Relaxed point defects in Ca3SnO (P63/mmc)

Each is one defect in a periodic cell, named by the atoms that it adds and removes. Nearby atoms may have rearranged, and its site needn't be the most stable one. Unless it was free, the lattice is the bulk crystal's, which may come from another functional.

One interstitial H atom (Ca36HO12Sn12, charge +1), loosely relaxed in r2SCAN:
61
Lattice="0 0 11.4174 10.2575 5.9221 0 0 11.8443 0" pbc="T T T"
O 6.863 11.856 0
Ca 1.793 4.962 1.423
Ca 5.065 4.964 1.43
Ca 8.614 4.994 1.422
Ca 3.444 7.793 1.403
Ca 10.25 7.824 1.431
Sn 6.828 7.915 1.44
Ca 1.635 10.924 1.403
Ca 5.223 10.91 1.39
Ca 8.493 10.905 1.429
Ca 6.854 13.744 1.427
Sn 3.428 13.801 1.439
Sn 0.044 7.922 1.48
O 3.421 5.907 2.854
O 10.247 5.93 2.855
O 6.839 11.846 2.855
Sn 3.248 9.771 4.215
Ca 1.596 0.976 4.281
Sn 0.012 3.948 4.291
Ca 3.422 4.005 4.28
Ca 1.76 6.782 4.294
Ca 5.062 6.814 4.28
Ca 8.601 6.884 4.279
Ca 6.931 9.97 4.283
Ca 8.502 12.801 4.287
Ca 5.258 12.859 4.286
Sn 6.846 15.796 4.291
Ca 10.173 15.899 4.295
H 4.778 10.654 4.746
O 3.419 5.9 5.714
O 10.239 5.932 5.714
O 6.889 11.873 5.717
Ca 1.792 4.952 7.149
Ca 5.058 4.957 7.137
Ca 8.605 4.997 7.149
Ca 10.244 7.823 7.136
Sn 0.009 7.9 7.114
Sn 6.806 7.918 7.097
Ca 8.505 10.915 7.144
Ca 6.867 13.748 7.147
Sn 3.418 13.779 7.097
Ca 3.408 7.785 7.161
Ca 1.609 10.9 7.161
Ca 5.238 10.921 7.151
O 3.424 5.904 8.568
O 10.246 5.936 8.568
O 6.859 11.853 8.569
Ca 1.638 0.953 9.988
Sn 0.013 3.958 10.005
Ca 3.431 4.022 9.994
Ca 1.788 6.866 9.992
Ca 5.064 6.861 9.989
Ca 8.618 6.882 9.995
Sn 3.434 9.876 9.984
Ca 0.003 9.961 9.991
Ca 6.853 9.955 9.985
Ca 5.212 12.8 9.984
Ca 8.489 12.797 9.99
Sn 6.855 15.797 10.005
O 3.429 5.907 11.415
O 10.252 5.937 11.416

One interstitial H atom (Ca36HO12Sn12, charge -1), loosely relaxed in r2SCAN:
61
Lattice="0 0 11.4174 10.2575 5.9221 0 0 11.8443 0" pbc="T T T"
Sn 3.389 1.963 1.4
H 6.839 3.953 1.414
Ca 1.798 4.97 1.411
Ca 5.089 4.961 1.408
Ca 8.594 4.965 1.417
Ca 3.435 7.805 1.41
Ca 10.249 7.806 1.418
Sn 0.013 7.884 1.403
Sn 6.842 7.918 1.404
Ca 1.631 10.896 1.418
Ca 5.209 10.916 1.41
Ca 8.474 10.907 1.414
Ca 6.836 13.769 1.406
O 3.405 5.931 2.845
O 6.842 11.833 2.847
O 0.014 11.851 2.85
Ca 1.638 0.947 4.271
Sn 0.01 3.945 4.267
Ca 3.437 4.035 4.269
Ca 1.779 6.871 4.268
Ca 5.058 6.85 4.265
Ca 8.617 6.854 4.276
Sn 3.421 9.877 4.269
Ca 6.841 9.95 4.262
Ca 5.212 12.804 4.271
Ca 8.463 12.798 4.27
Ca 10.243 15.881 4.279
Sn 6.854 3.956 4.485
O 0.01 0.007 5.7
O 3.418 5.926 5.696
O 6.84 11.837 5.695
Sn 3.377 1.958 7.105
Ca 1.791 4.981 7.12
Ca 5.082 4.959 7.119
Ca 3.42 7.81 7.124
Ca 10.251 7.816 7.129
Sn 0.011 7.886 7.109
Sn 6.835 7.923 7.108
Ca 1.635 10.889 7.129
Ca 5.202 10.91 7.12
Ca 8.484 10.906 7.12
Ca 6.836 13.759 7.12
Ca 8.608 16.813 7.129
O 3.42 5.923 8.547
O 6.842 11.836 8.547
O 0.009 0.007 8.554
Sn 6.845 3.954 9.781
Ca 1.641 0.948 9.978
Sn 0.005 3.952 9.991
Ca 3.437 4.032 9.967
Ca 1.782 6.873 9.965
Ca 5.058 6.854 9.974
Ca 8.617 6.857 9.975
Sn 3.426 9.882 9.99
Ca 6.839 9.949 9.97
Ca 5.214 12.804 9.965
Ca 8.463 12.802 9.967
Ca 10.246 15.881 9.973
O 3.403 5.928 11.394
O 6.842 11.828 11.393
O 0.016 11.852 11.398

One interstitial H atom (Ca36HO12Sn12, atomic moments summing to 0.4 μB), loosely relaxed in r2SCAN:
61
Lattice="0 0 11.4174 10.2575 5.9221 0 0 11.8443 0" pbc="T T T"
Ca 0.002 1.893 1.417
Sn 3.412 1.979 1.395
H 6.848 3.988 1.392
Ca 1.784 4.982 1.414
Ca 5.063 4.978 1.415
Ca 8.623 4.981 1.419
Ca 3.422 7.812 1.412
Sn 0 7.899 1.401
Sn 6.837 7.901 1.401
Ca 1.644 10.898 1.416
Ca 5.207 10.897 1.414
Ca 8.48 10.895 1.415
Ca 6.84 13.724 1.413
O 3.404 5.932 2.847
O 6.84 11.818 2.851
O 0.02 11.854 2.85
Ca 1.644 0.951 4.267
Sn 0.009 3.953 4.281
Ca 3.416 4.037 4.268
Ca 1.774 6.876 4.266
Ca 5.047 6.869 4.268
Ca 8.628 6.875 4.265
Sn 3.429 9.875 4.281
Ca 6.841 9.939 4.27
Ca 0.009 9.959 4.269
Ca 5.205 12.785 4.266
Ca 8.472 12.78 4.269
Sn 6.843 3.951 4.408
O 0.011 0.007 5.694
O 3.409 5.929 5.693
O 6.839 11.83 5.695
Ca 0.004 1.894 7.123
Sn 3.408 1.974 7.116
Ca 1.782 4.986 7.123
Ca 5.05 4.978 7.122
Ca 8.631 4.984 7.122
Ca 3.408 7.815 7.122
Sn 6.825 7.892 7.108
Ca 1.642 10.901 7.124
Ca 5.205 10.898 7.123
Ca 8.477 10.888 7.121
Ca 6.834 13.727 7.122
Sn 10.241 13.813 7.109
O 6.841 11.83 8.549
O 0.01 0.008 8.551
O 3.41 5.929 8.552
Sn 6.848 3.958 9.854
Ca 1.642 0.949 9.976
Sn 0.011 3.958 9.979
Ca 3.415 4.035 9.973
Ca 1.776 6.878 9.975
Ca 5.045 6.873 9.969
Ca 8.63 6.875 9.976
Sn 3.435 9.877 9.979
Ca 6.843 9.939 9.969
Ca 0.011 9.961 9.973
Ca 5.205 12.783 9.976
Ca 8.472 12.777 9.969
O 0.018 0.009 11.399
O 3.404 5.931 11.397
O 6.843 11.816 11.395
